Relaxed structures from a DFT study of S substituting for Ni at the Σ5 (210)[001] symmetric tilt grain boundary in CsCl-type NiAl

They can include metastable forms and reference structures, such as a clean host or a free molecule. Learned potentials proposed many of the starting structures, and made any amorphous part.

A periodic cell (Al88Ni87S), relaxed in r2SCAN with the first 24 atoms held:
176
Lattice="5.7275 6.4036 0 -5.7275 6.4036 0 0 0 28.8485" pbc="T T T"
Al -2.148 4.396 0.746
Al 0.716 4.396 0.746
Al 3.58 4.396 0.746
Al 0.716 10.8 0.746
Ni -3.58 6.177 1.605
Ni -0.716 6.177 1.605
Ni 2.148 6.177 1.605
Ni 5.012 6.177 1.605
Al 0.716 1.721 1.888
Al -2.148 8.125 1.888
Al 0.716 8.125 1.888
Al 3.58 8.125 1.888
Ni -2.148 4.043 27.233
Ni 0.716 4.044 27.233
Ni 3.58 4.043 27.233
Ni 0.716 10.447 27.233
Al -0.716 2.226 28.099
Al -3.58 8.63 28.099
Al -0.716 8.63 28.099
Al 2.148 8.63 28.099
Ni -5.012 6.721 28.502
Ni -2.148 6.721 28.502
Ni 0.716 6.721 28.502
Ni 3.58 6.721 28.502
Ni -0.709 3.611 2.633
Ni 2.155 3.613 2.635
Ni -0.71 10.013 2.634
Ni 2.154 10.017 2.636
Al -2.14 5.534 3.382
Al 0.724 5.535 3.382
Al 3.587 5.533 3.382
Al 0.723 11.937 3.382
Ni -0.705 1.109 3.917
Ni -3.569 7.513 3.916
Ni -0.706 7.513 3.924
Ni 2.157 7.513 3.917
Al -2.135 2.982 4.568
Al 0.73 2.982 4.569
Al -2.136 9.385 4.572
Al 0.727 9.385 4.572
Ni -0.7 4.876 5.25
Ni -3.565 4.875 5.251
Ni 2.162 4.878 5.253
Ni -0.702 11.281 5.251
Al -4.995 6.817 5.856
Al -2.13 6.815 5.862
Al 0.732 6.816 5.861
Al 3.598 6.817 5.855
Ni -0.695 2.319 6.473
Ni -3.564 8.713 6.477
Ni -0.699 8.722 6.492
Ni 2.171 8.715 6.471
Al 3.599 4.245 7.149
Al 0.737 10.648 7.147
Al -2.125 4.248 7.152
Al 0.739 4.247 7.155
Ni -3.561 6.177 7.786
Ni -0.692 6.178 7.796
Ni 2.177 6.181 7.785
Ni 5.034 6.182 7.781
Al 0.735 1.695 8.419
Al -2.131 8.083 8.425
Al 0.748 8.088 8.414
Al 3.616 8.101 8.414
Ni -0.692 9.996 9.046
Ni -0.688 3.642 9.062
Ni 2.184 3.624 9.058
Ni 2.173 10.036 9.05
Al -2.13 5.544 9.72
Al 0.763 5.537 9.721
Al 3.614 5.523 9.701
Al 0.74 11.93 9.697
Ni 2.202 7.453 10.331
Ni -0.678 1.036 10.386
Ni -3.583 7.438 10.363
Ni -0.669 7.434 10.372
Al -2.125 3.007 10.927
Al 0.754 3.003 10.929
Al 0.777 9.354 10.94
Al -2.131 9.338 10.956
Ni -0.681 4.9 11.646
Ni -0.669 11.205 11.553
Ni -3.586 4.89 11.678
Ni 2.237 4.869 11.684
Al -5.039 6.766 12.33
Al -2.112 6.824 12.286
Al 0.786 6.803 12.297
Al 3.637 6.803 12.259
Ni -0.689 2.421 12.742
Ni -3.661 8.652 12.793
Ni -0.629 8.745 12.805
Ni 2.253 8.703 12.793
Al 3.539 3.977 13.57
Al -2.108 4.179 13.638
Al 0.744 4.178 13.642
Al 0.801 10.535 13.61
Ni 2.208 6.037 14.097
Ni -3.51 6.067 14.079
Ni -0.682 6.087 14.07
S 4.648 5.905 14.439
Al -0.767 2.159 15.156
Al -3.652 8.369 15.172
Al -0.755 8.402 15.177
Al 2.101 8.408 15.162
Ni -5.19 6.588 15.946
Ni -2.158 6.629 16.033
Ni 0.704 6.633 16.041
Ni 3.565 6.685 16.117
Al -3.62 4.692 16.299
Al -0.75 4.702 16.335
Al 2.083 4.668 16.349
Al -0.778 11.004 16.547
Ni -2.189 2.779 17.072
Ni 0.658 2.759 17.069
Ni -2.225 9.162 17.061
Ni 0.703 9.178 17.073
Al -3.642 7.234 17.778
Al -0.75 7.266 17.824
Al -0.739 0.867 17.876
Al 2.09 7.272 17.863
Ni -2.182 5.283 18.349
Ni 0.668 5.288 18.372
Ni 3.505 5.295 18.387
Ni 0.698 11.687 18.366
Al -0.753 3.406 19.02
Al 2.102 3.399 19.012
Al -0.759 9.801 19.036
Al 2.117 9.812 19.023
Ni 0.701 1.504 19.699
Ni -2.192 7.912 19.69
Ni 0.669 7.923 19.722
Ni 3.543 7.917 19.723
Al -3.604 5.965 20.307
Al -0.753 5.97 20.308
Al 2.106 5.974 20.326
Al 4.982 5.967 20.316
Ni -2.175 4.059 20.93
Ni 0.687 4.061 20.925
Ni 3.544 4.065 20.927
Ni 0.686 10.46 20.933
Al -0.735 2.126 21.61
Al -3.605 8.53 21.609
Al -0.753 8.531 21.613
Al 2.12 8.532 21.618
Ni -5.03 6.587 22.245
Ni -2.171 6.586 22.249
Ni 0.684 6.593 22.252
Ni 3.558 6.594 22.253
Al -3.6 4.67 22.87
Al -0.736 4.669 22.869
Al 2.125 4.674 22.87
Al -0.738 11.076 22.87
Ni -2.162 2.734 23.527
Ni 0.701 2.737 23.526
Ni -2.17 9.139 23.526
Ni 0.695 9.139 23.529
Al -0.728 0.832 24.171
Al -3.596 7.235 24.171
Al -0.735 7.236 24.173
Al 2.132 7.237 24.172
Ni -2.16 5.321 24.804
Ni 0.701 5.325 24.802
Ni 3.568 5.324 24.802
Ni 0.705 11.725 24.803
Al -0.724 3.392 25.401
Al 2.138 3.395 25.401
Al -0.727 9.798 25.401
Al 2.139 9.796 25.401
Ni 0.709 1.505 26.111
Ni -2.157 7.91 26.11
Ni 0.707 7.91 26.108
Ni 3.573 7.909 26.11
Al -3.584 5.966 26.733
Al -0.721 5.967 26.733
Al 2.143 5.967 26.732
Al 5.007 5.967 26.732

A slab (Al88Ni87S), relaxed in r2SCAN with the first 24 atoms held:
176
Lattice="5.7275 6.4036 0 -5.7275 6.4036 0 0 0 40.62" pbc="T T F"
Ni -2.148 4.039 18.481
Ni 0.717 4.04 18.481
Ni 3.581 4.039 18.481
Ni 0.717 10.443 18.481
Al -0.716 2.218 19.343
Al -3.579 8.622 19.343
Al -0.715 8.622 19.343
Al 2.149 8.622 19.343
Ni -5.011 6.712 19.749
Ni -2.147 6.712 19.749
Ni 0.717 6.712 19.749
Ni 3.58 6.712 19.749
Al -2.148 4.391 20.841
Al 0.717 4.391 20.841
Al 3.581 4.391 20.841
Al 0.717 10.795 20.841
Ni -3.579 6.17 21.699
Ni -0.716 6.17 21.699
Ni 2.149 6.17 21.699
Ni 5.013 6.17 21.699
Al 0.717 1.718 21.979
Al -2.147 8.121 21.979
Al 0.717 8.121 21.979
Al 3.58 8.121 21.979
Al -0.721 1.97 6.498
Al -3.585 8.374 6.498
Al -0.722 8.374 6.498
Al 2.142 8.374 6.498
Ni -5.017 6.622 7.208
Ni -2.153 6.622 7.208
Ni 0.71 6.622 7.208
Ni 3.574 6.622 7.208
Al -3.585 4.713 7.619
Al -0.721 4.713 7.619
Al 2.142 4.713 7.619
Al -0.722 11.116 7.619
Ni -2.153 2.82 8.29
Ni 0.71 2.82 8.29
Ni -2.154 9.223 8.29
Ni 0.71 9.223 8.29
Al -0.721 0.852 9.041
Al -3.585 7.256 9.041
Al -0.721 7.256 9.041
Al 2.143 7.256 9.041
Ni -2.152 5.295 9.626
Ni 0.712 5.295 9.626
Ni 3.576 5.295 9.626
Ni 0.712 11.698 9.626
Al -0.72 3.39 10.252
Al 2.144 3.39 10.252
Al -0.72 9.793 10.252
Al 2.144 9.793 10.252
Ni 0.712 1.479 10.947
Ni -2.152 7.882 10.947
Ni 0.712 7.882 10.947
Ni 3.576 7.882 10.947
Al -3.583 5.951 11.553
Al -0.719 5.951 11.553
Al 2.145 5.951 11.553
Al 5.009 5.951 11.553
Ni -2.15 4.032 12.175
Ni 0.714 4.033 12.175
Ni 3.577 4.032 12.175
Ni 0.714 10.436 12.175
Al -0.718 2.108 12.847
Al -3.582 8.512 12.847
Al -0.718 8.511 12.847
Al 2.146 8.511 12.847
Ni -5.013 6.577 13.492
Ni -2.149 6.577 13.492
Ni 0.715 6.577 13.492
Ni 3.578 6.577 13.492
Al -3.581 4.661 14.109
Al -0.717 4.661 14.109
Al 2.147 4.66 14.109
Al -0.717 11.064 14.109
Ni -2.149 2.731 14.759
Ni 0.715 2.731 14.759
Ni -2.148 9.135 14.759
Ni 0.715 9.135 14.759
Al -0.716 0.83 15.414
Al -3.58 7.233 15.414
Al -0.716 7.233 15.414
Al 2.147 7.233 15.414
Ni -2.148 5.32 16.037
Ni 0.716 5.32 16.038
Ni 3.58 5.32 16.037
Ni 0.716 11.724 16.037
Al -0.716 3.389 16.643
Al 2.148 3.389 16.643
Al -0.716 9.793 16.643
Al 2.148 9.793 16.642
Ni 0.716 1.503 17.354
Ni -2.147 7.906 17.353
Ni 0.716 7.906 17.354
Ni 3.58 7.906 17.354
Al -3.579 5.963 17.973
Al -0.716 5.963 17.973
Al 2.148 5.963 17.973
Al 5.012 5.963 17.973
Ni -0.716 3.611 22.732
Ni 2.148 3.61 22.731
Ni -0.714 10.011 22.729
Ni 2.15 10.013 22.73
Al -2.149 5.536 23.484
Al 0.717 5.537 23.482
Al 3.582 5.534 23.484
Al 0.716 11.939 23.485
Ni -0.718 1.117 24.012
Ni -3.583 7.521 24.012
Ni -0.716 7.519 24.012
Ni 2.151 7.519 24.01
Al -2.148 2.992 24.675
Al 0.713 2.99 24.674
Al -2.149 9.393 24.673
Al 0.719 9.393 24.673
Ni -3.583 4.891 25.369
Ni -0.716 4.893 25.363
Ni 2.147 4.889 25.363
Ni -0.717 11.285 25.364
Al -5.02 6.831 25.96
Al -2.152 6.835 25.953
Al 0.72 6.834 25.954
Al 3.582 6.829 25.959
Ni -0.72 2.333 26.594
Ni -3.588 8.737 26.586
Ni -0.715 8.736 26.585
Ni 2.153 8.736 26.59
Al -2.149 4.258 27.266
Al 0.712 4.257 27.267
Al 3.579 4.255 27.267
Al 0.713 10.657 27.269
Ni -3.584 6.193 27.882
Ni -0.717 6.2 27.87
Ni 2.149 6.193 27.886
Ni 5.004 6.189 27.902
Al 0.706 1.705 28.529
Al -2.156 8.115 28.517
Al 0.721 8.115 28.519
Al 3.581 8.108 28.536
Ni -0.723 3.621 29.185
Ni 2.142 3.622 29.176
Ni -0.721 10.026 29.2
Ni 2.154 10.026 29.189
Al 0.708 5.55 29.796
Al 3.57 5.543 29.822
Al -2.143 5.551 29.797
Al 0.713 11.946 29.796
Ni -3.588 7.456 30.43
Ni -0.719 7.483 30.411
Ni 2.145 7.457 30.443
Ni -0.726 1.048 30.483
Al -2.153 2.98 31.13
Al 0.724 2.982 31.099
Al -2.163 9.396 31.121
Al 0.721 9.395 31.112
Ni -3.573 4.934 31.698
Ni -0.713 4.896 31.697
Ni 2.118 4.917 31.712
Ni -0.709 11.32 31.735
Al -2.135 6.899 32.345
Al 0.669 6.902 32.343
Al -5.046 6.815 32.362
Al 3.595 6.858 32.445
Ni -0.689 2.409 33.018
Ni 2.149 8.758 32.987
Ni -0.718 8.857 33.021
Ni 2.143 2.422 33.064
Al -2.157 4.286 33.709
Al 0.684 4.327 33.723
Al 3.547 4.34 33.66
Al 0.782 10.67 33.665
Ni -0.743 6.214 34.117
Ni 2.015 6.223 34.093
Ni -3.559 6.258 34.118
S 0.732 1.484 34.543

A slab (Al88Ni87S), relaxed in r2SCAN with the first 24 atoms held:
176
Lattice="5.7275 6.4036 0 -5.7275 6.4036 0 0 0 40.62" pbc="T T F"
Ni -2.148 4.039 18.481
Ni 0.717 4.04 18.481
Ni 3.581 4.039 18.481
Ni 0.717 10.443 18.481
Al -0.716 2.218 19.343
Al -3.579 8.622 19.343
Al -0.715 8.622 19.343
Al 2.149 8.622 19.343
Ni -5.011 6.712 19.749
Ni -2.147 6.712 19.749
Ni 0.717 6.712 19.749
Ni 3.58 6.712 19.749
Al -2.148 4.391 20.841
Al 0.717 4.391 20.841
Al 3.581 4.391 20.841
Al 0.717 10.795 20.841
Ni -3.579 6.17 21.699
Ni -0.716 6.17 21.699
Ni 2.149 6.17 21.699
Ni 5.013 6.17 21.699
Al 0.717 1.718 21.979
Al -2.147 8.121 21.979
Al 0.717 8.121 21.979
Al 3.58 8.121 21.979
Al -0.721 1.969 6.498
Al -3.586 8.372 6.498
Al -0.722 8.372 6.498
Al 2.142 8.372 6.498
Ni -5.017 6.62 7.208
Ni -2.154 6.62 7.208
Ni 0.71 6.62 7.208
Ni 3.574 6.62 7.208
Al -3.586 4.711 7.619
Al -0.722 4.711 7.619
Al 2.142 4.711 7.619
Al -0.722 11.115 7.619
Ni -2.154 2.818 8.289
Ni 0.71 2.818 8.29
Ni -2.154 9.222 8.289
Ni 0.71 9.222 8.289
Al -0.721 0.851 9.041
Al -3.585 7.254 9.041
Al -0.721 7.254 9.041
Al 2.143 7.254 9.041
Ni -2.152 5.293 9.626
Ni 0.712 5.293 9.626
Ni 3.576 5.293 9.626
Ni 0.712 11.697 9.626
Al -0.72 3.388 10.252
Al 2.144 3.388 10.252
Al -0.72 9.792 10.251
Al 2.144 9.792 10.251
Ni 0.712 1.477 10.947
Ni -2.152 7.881 10.947
Ni 0.712 7.881 10.947
Ni 3.576 7.881 10.947
Al -3.583 5.949 11.553
Al -0.719 5.949 11.553
Al 2.145 5.949 11.553
Al 5.009 5.949 11.553
Ni -2.15 4.031 12.175
Ni 0.714 4.031 12.175
Ni 3.577 4.031 12.175
Ni 0.713 10.435 12.175
Al -0.718 2.107 12.847
Al -3.582 8.51 12.847
Al -0.718 8.51 12.847
Al 2.146 8.51 12.847
Ni -5.013 6.576 13.492
Ni -2.149 6.576 13.492
Ni 0.714 6.576 13.492
Ni 3.578 6.576 13.492
Al -3.581 4.659 14.109
Al -0.717 4.659 14.109
Al 2.146 4.66 14.109
Al -0.717 11.063 14.109
Ni -2.149 2.73 14.759
Ni 0.715 2.73 14.759
Ni -2.149 9.134 14.759
Ni 0.715 9.134 14.759
Al -0.716 0.829 15.414
Al -3.58 7.232 15.414
Al -0.716 7.232 15.414
Al 2.147 7.232 15.414
Ni -2.148 5.319 16.037
Ni 0.716 5.319 16.037
Ni 3.58 5.319 16.037
Ni 0.716 11.723 16.037
Al -0.716 3.388 16.643
Al 2.148 3.388 16.642
Al -0.716 9.792 16.642
Al 2.148 9.792 16.642
Ni 0.716 1.502 17.354
Ni -2.148 7.906 17.353
Ni 0.716 7.906 17.354
Ni 3.58 7.905 17.354
Al -3.579 5.963 17.973
Al -0.716 5.963 17.973
Al 2.148 5.963 17.973
Al 5.012 5.962 17.973
Ni -0.715 3.611 22.732
Ni 2.149 3.61 22.731
Ni -0.714 10.011 22.731
Ni 2.149 10.012 22.731
Al -2.149 5.536 23.483
Al 0.717 5.537 23.482
Al 3.582 5.536 23.482
Al 0.716 11.938 23.482
Ni -0.713 1.116 24.014
Ni -3.584 7.521 24.012
Ni -0.718 7.519 24.015
Ni 2.151 7.519 24.014
Al -2.144 2.99 24.675
Al 0.715 2.993 24.674
Al -2.151 9.393 24.675
Al 0.718 9.39 24.675
Ni -3.582 4.887 25.361
Ni -0.718 4.895 25.358
Ni 2.151 4.891 25.358
Ni -0.714 11.286 25.358
Al -5.016 6.83 25.959
Al -2.157 6.834 25.958
Al 0.718 6.834 25.958
Al 3.587 6.831 25.958
Ni -0.711 2.336 26.601
Ni -3.593 8.738 26.591
Ni -0.722 8.737 26.592
Ni 2.159 8.732 26.588
Al -2.148 4.262 27.262
Al 0.713 4.269 27.259
Al 3.578 4.26 27.263
Al 0.715 10.656 27.263
Ni -3.595 6.191 27.891
Ni -0.728 6.21 27.88
Ni 2.161 6.206 27.887
Ni 5.018 6.189 27.896
Al 0.706 1.703 28.547
Al -2.176 8.11 28.526
Al 0.723 8.112 28.516
Al 3.602 8.106 28.541
Ni -0.716 3.637 29.176
Ni 2.137 3.635 29.168
Ni -0.72 10.014 29.182
Ni 2.153 10.017 29.169
Al -2.166 5.555 29.805
Al 0.715 5.569 29.783
Al 3.589 5.553 29.809
Al 0.716 11.934 29.823
Ni -0.732 7.485 30.417
Ni 2.174 7.471 30.449
Ni -0.689 1.019 30.537
Ni -3.625 7.436 30.485
Al -2.158 3.003 31.076
Al 0.729 3.002 31.086
Al -2.168 9.401 31.077
Al 0.72 9.401 31.093
Ni -0.708 4.932 31.663
Ni 2.14 4.961 31.679
Ni -0.713 11.308 31.717
Ni -3.612 4.935 31.76
Al -2.122 6.894 32.345
Al 0.684 6.91 32.335
Al 3.594 6.847 32.488
Al -5.055 6.808 32.666
Ni -0.715 2.398 32.861
Ni -3.591 8.762 32.926
Ni 2.164 8.777 32.947
Ni -0.742 8.851 32.962
Al 3.495 4.26 33.632
Al -2.083 4.175 33.683
Al 0.693 4.189 33.694
Al 0.739 10.588 33.726
Ni -0.709 6.123 34.083
Ni 1.966 6.125 34.082
Ni -3.234 6.146 34.236
S -5.231 6.016 35.033

A slab (Al88Ni87S), relaxed in r2SCAN with the first 24 atoms held:
176
Lattice="5.7275 6.4036 0 -5.7275 6.4036 0 0 0 40.62" pbc="T T F"
Ni -2.148 4.039 18.481
Ni 0.717 4.04 18.481
Ni 3.581 4.039 18.481
Ni 0.717 10.443 18.481
Al -0.716 2.218 19.343
Al -3.579 8.622 19.343
Al -0.715 8.622 19.343
Al 2.149 8.622 19.343
Ni -5.011 6.712 19.749
Ni -2.147 6.712 19.749
Ni 0.717 6.712 19.749
Ni 3.58 6.712 19.749
Al -2.148 4.391 20.841
Al 0.717 4.391 20.841
Al 3.581 4.391 20.841
Al 0.717 10.795 20.841
Ni -3.579 6.17 21.699
Ni -0.716 6.17 21.699
Ni 2.149 6.17 21.699
Ni 5.013 6.17 21.699
Al 0.717 1.718 21.979
Al -2.147 8.121 21.979
Al 0.717 8.121 21.979
Al 3.58 8.121 21.979
Al -0.721 1.964 6.5
Al -3.585 8.367 6.499
Al -0.722 8.367 6.5
Al 2.143 8.367 6.5
Ni -5.017 6.615 7.21
Ni -2.154 6.615 7.21
Ni 0.71 6.615 7.21
Ni 3.575 6.615 7.21
Al -3.585 4.706 7.621
Al -0.721 4.706 7.621
Al 2.142 4.707 7.621
Al -0.722 11.11 7.621
Ni -2.153 2.813 8.291
Ni 0.711 2.813 8.292
Ni -2.154 9.217 8.292
Ni 0.71 9.217 8.291
Al -0.72 0.846 9.043
Al -3.584 7.25 9.043
Al -0.721 7.25 9.043
Al 2.143 7.25 9.043
Ni -2.152 5.289 9.627
Ni 0.712 5.289 9.628
Ni 3.576 5.289 9.628
Ni 0.712 11.692 9.628
Al -0.72 3.384 10.253
Al 2.144 3.384 10.253
Al -0.72 9.787 10.253
Al 2.144 9.787 10.253
Ni 0.712 1.474 10.948
Ni -2.151 7.877 10.949
Ni 0.712 7.877 10.948
Ni 3.576 7.877 10.948
Al -3.583 5.946 11.555
Al -0.719 5.946 11.555
Al 2.145 5.946 11.555
Al 5.009 5.946 11.555
Ni -2.15 4.028 12.176
Ni 0.714 4.028 12.176
Ni 3.578 4.028 12.176
Ni 0.714 10.431 12.176
Al -0.718 2.104 12.848
Al -3.582 8.508 12.848
Al -0.718 8.508 12.848
Al 2.146 8.508 12.848
Ni -5.013 6.574 13.493
Ni -2.149 6.573 13.493
Ni 0.715 6.573 13.493
Ni 3.579 6.574 13.493
Al -3.581 4.657 14.11
Al -0.717 4.657 14.11
Al 2.147 4.657 14.11
Al -0.717 11.061 14.11
Ni -2.148 2.728 14.76
Ni 0.715 2.729 14.76
Ni -2.149 9.132 14.76
Ni 0.715 9.132 14.76
Al -0.716 0.827 15.415
Al -3.58 7.231 15.415
Al -0.716 7.231 15.415
Al 2.147 7.231 15.415
Ni -2.148 5.318 16.038
Ni 0.716 5.318 16.038
Ni 3.58 5.318 16.038
Ni 0.716 11.722 16.038
Al -0.716 3.387 16.643
Al 2.148 3.388 16.643
Al -0.716 9.791 16.643
Al 2.148 9.791 16.643
Ni 0.716 1.502 17.354
Ni -2.148 7.905 17.354
Ni 0.716 7.905 17.354
Ni 3.58 7.905 17.354
Al -3.579 5.962 17.973
Al -0.715 5.962 17.974
Al 2.148 5.962 17.973
Al 5.012 5.962 17.974
Ni -0.715 3.608 22.728
Ni 2.149 3.61 22.729
Ni -0.714 10.013 22.73
Ni 2.15 10.013 22.73
Al -2.147 5.535 23.485
Al 0.717 5.536 23.486
Al 3.581 5.536 23.485
Al 0.716 11.939 23.484
Ni -0.716 1.117 24.012
Ni -3.579 7.519 24.011
Ni -0.716 7.519 24.011
Ni 2.149 7.52 24.013
Al -2.146 2.993 24.673
Al 0.715 2.994 24.672
Al -2.147 9.395 24.672
Al 0.716 9.394 24.672
Ni -3.583 4.889 25.364
Ni -0.716 4.895 25.372
Ni 2.15 4.888 25.368
Ni -0.714 11.293 25.369
Al -5.012 6.833 25.957
Al -2.149 6.833 25.958
Al 0.716 6.833 25.959
Al 3.581 6.833 25.958
Ni -0.714 2.337 26.585
Ni -3.581 8.739 26.581
Ni -0.718 8.741 26.583
Ni 2.147 8.74 26.582
Al -2.151 4.26 27.268
Al 0.717 4.258 27.271
Al 3.582 4.258 27.274
Al 0.713 10.66 27.276
Ni -3.581 6.199 27.889
Ni -0.724 6.2 27.901
Ni 2.15 6.196 27.889
Ni 5.015 6.196 27.892
Al 0.723 1.714 28.521
Al -2.155 8.12 28.519
Al 0.715 8.117 28.515
Al 3.578 8.114 28.518
Ni -0.724 3.617 29.188
Ni 2.159 3.625 29.201
Ni -0.724 10.021 29.211
Ni 2.146 10.02 29.187
Al -2.161 5.543 29.818
Al 0.713 5.543 29.789
Al 3.58 5.55 29.811
Al 0.725 11.952 29.806
Ni -0.711 1.06 30.425
Ni -3.572 7.477 30.448
Ni -0.732 7.464 30.416
Ni 2.144 7.475 30.434
Al -2.149 2.987 31.122
Al 0.699 2.997 31.094
Al 0.709 9.381 31.125
Al -2.122 9.378 31.175
Ni -3.594 4.882 31.719
Ni -0.722 4.935 31.716
Ni 2.136 4.918 31.7
Ni -0.695 11.311 31.7
Al 0.695 6.873 32.286
Al -5.024 6.86 32.371
Al -2.134 6.91 32.412
Al 3.591 6.855 32.367
Ni -0.716 2.379 32.983
Ni 2.06 2.377 32.956
Ni 2.192 8.779 33.059
Al -2.123 4.315 33.713
Al 0.717 4.251 33.706
Al 3.517 4.267 33.656
Al 0.739 10.657 33.699
Ni 5.014 6.07 34.103
Ni -3.592 6.197 34.114
Ni -0.611 6.228 34.14
Ni 2.082 6.24 34.111
S 0.731 7.936 34.592

A slab (Al88Ni87S), relaxed in r2SCAN with the first 24 atoms held:
176
Lattice="5.7275 6.4036 0 -5.7275 6.4036 0 0 0 40.62" pbc="T T F"
Ni -2.148 4.039 18.481
Ni 0.717 4.04 18.481
Ni 3.581 4.039 18.481
Ni 0.717 10.443 18.481
Al -0.716 2.218 19.343
Al -3.579 8.622 19.343
Al -0.715 8.622 19.343
Al 2.149 8.622 19.343
Ni -5.011 6.712 19.749
Ni -2.147 6.712 19.749
Ni 0.717 6.712 19.749
Ni 3.58 6.712 19.749
Al -2.148 4.391 20.841
Al 0.717 4.391 20.841
Al 3.581 4.391 20.841
Al 0.717 10.795 20.841
Ni -3.579 6.17 21.699
Ni -0.716 6.17 21.699
Ni 2.149 6.17 21.699
Ni 5.013 6.17 21.699
Al 0.717 1.718 21.979
Al -2.147 8.121 21.979
Al 0.717 8.121 21.979
Al 3.58 8.121 21.979
S 5.008 6.058 5.636
Al -0.72 1.9 6.51
Al -3.468 8.433 6.513
Al -0.72 8.408 6.47
Al 2.027 8.432 6.512
Ni 3.381 6.629 7.147
Ni -4.822 6.629 7.15
Ni -2.083 6.613 7.22
Ni 0.643 6.612 7.219
Al -0.721 4.68 7.62
Al -0.72 11.15 7.608
Al -3.538 4.701 7.655
Al 2.097 4.701 7.655
Ni -2.156 2.773 8.237
Ni 0.715 2.773 8.237
Ni -2.106 9.27 8.329
Ni 0.666 9.27 8.327
Al -0.72 0.827 9.015
Al -3.547 7.256 9.049
Al 2.108 7.255 9.048
Al -0.719 7.273 9.066
Ni -2.118 5.273 9.639
Ni 0.679 5.272 9.639
Ni 3.573 5.301 9.604
Ni 0.717 11.705 9.605
Al -0.719 3.354 10.237
Al 2.131 3.388 10.249
Al 2.159 9.791 10.248
Al -0.719 9.81 10.293
Ni 0.716 1.46 10.939
Ni 3.573 7.863 10.938
Ni -2.153 7.899 10.956
Ni 0.716 7.898 10.956
Al -3.573 5.947 11.548
Al 2.137 5.947 11.548
Al 5.009 5.948 11.55
Al -0.719 5.957 11.563
Ni -2.141 4.026 12.173
Ni 0.704 4.027 12.173
Ni 3.565 4.04 12.175
Ni 0.727 10.443 12.175
Al -0.718 2.096 12.838
Al -3.587 8.511 12.848
Al 2.151 8.511 12.848
Al -0.718 8.518 12.856
Ni -5.01 6.568 13.489
Ni -2.149 6.582 13.495
Ni 0.715 6.581 13.495
Ni 3.575 6.567 13.489
Al -3.575 4.658 14.109
Al -0.717 4.662 14.11
Al 2.141 4.658 14.11
Al -0.717 11.06 14.107
Ni -2.143 2.729 14.756
Ni 0.71 2.729 14.756
Ni -2.152 9.133 14.765
Ni 0.72 9.132 14.764
Al -0.716 0.825 15.411
Al -3.583 7.232 15.415
Al -0.716 7.235 15.416
Al 2.15 7.232 15.415
Ni -2.147 5.321 16.04
Ni 0.714 5.321 16.04
Ni 3.579 5.316 16.036
Ni 0.717 11.72 16.035
Al -0.716 3.389 16.643
Al 2.145 3.388 16.643
Al -0.715 9.791 16.643
Al 2.151 9.792 16.642
Ni 0.715 1.502 17.354
Ni -2.15 7.904 17.355
Ni 0.718 7.905 17.355
Ni 3.582 7.905 17.354
Al -3.58 5.962 17.974
Al -0.715 5.963 17.975
Al 2.149 5.962 17.973
Al 5.012 5.961 17.972
Ni -0.715 3.611 22.732
Ni 2.149 3.609 22.73
Ni -0.715 10.011 22.729
Ni 2.15 10.013 22.73
Al -2.148 5.535 23.483
Al 0.718 5.536 23.483
Al 3.582 5.534 23.483
Al 0.715 11.938 23.483
Ni -0.716 1.115 24.011
Ni -3.584 7.518 24.012
Ni -0.716 7.519 24.015
Ni 2.152 7.518 24.012
Al -2.146 2.99 24.674
Al 0.714 2.991 24.674
Al -2.15 9.391 24.673
Al 0.719 9.391 24.673
Ni -3.583 4.888 25.363
Ni -0.716 4.892 25.363
Ni 2.151 4.888 25.363
Ni -0.716 11.285 25.362
Al -5.019 6.829 25.959
Al -2.155 6.831 25.955
Al 0.722 6.831 25.954
Al 3.586 6.829 25.958
Ni -0.717 2.334 26.596
Ni -3.589 8.734 26.588
Ni -0.716 8.731 26.586
Ni 2.156 8.733 26.588
Al -2.15 4.258 27.264
Al 0.716 4.258 27.265
Al 3.58 4.253 27.267
Al 0.713 10.656 27.267
Ni -3.593 6.192 27.885
Ni -0.717 6.199 27.87
Ni 2.158 6.192 27.885
Ni 5.01 6.187 27.902
Al 0.705 1.703 28.536
Al -2.162 8.109 28.517
Al 0.727 8.109 28.517
Al 3.588 8.106 28.536
Ni -0.718 3.628 29.181
Ni 2.146 3.622 29.18
Ni -0.718 10.01 29.187
Ni 2.146 10.025 29.18
Al 3.584 5.539 29.821
Al -2.151 5.553 29.791
Al 0.714 5.553 29.79
Al 0.707 11.943 29.821
Ni -3.598 7.451 30.441
Ni -0.718 7.48 30.406
Ni 2.161 7.451 30.442
Ni -0.719 1.035 30.494
Al -2.163 2.987 31.097
Al 0.725 2.987 31.097
Al -2.159 9.394 31.112
Al 0.721 9.394 31.113
Ni -3.57 4.936 31.701
Ni -0.719 4.922 31.68
Ni 2.13 4.935 31.701
Ni -0.72 11.313 31.755
Al -2.119 6.9 32.337
Al 0.68 6.9 32.338
Al -5.045 6.844 32.484
Al 3.607 6.844 32.485
Ni -0.719 2.406 32.903
Ni -3.605 8.752 32.977
Ni 2.166 8.752 32.977
Ni -0.72 8.854 33.021
Al -2.122 4.22 33.706
Al 0.683 4.22 33.707
Al 3.502 4.268 33.664
Al 0.787 10.671 33.665
Ni -3.427 6.156 34.089
Ni -0.719 6.166 34.101
Ni 1.988 6.156 34.09
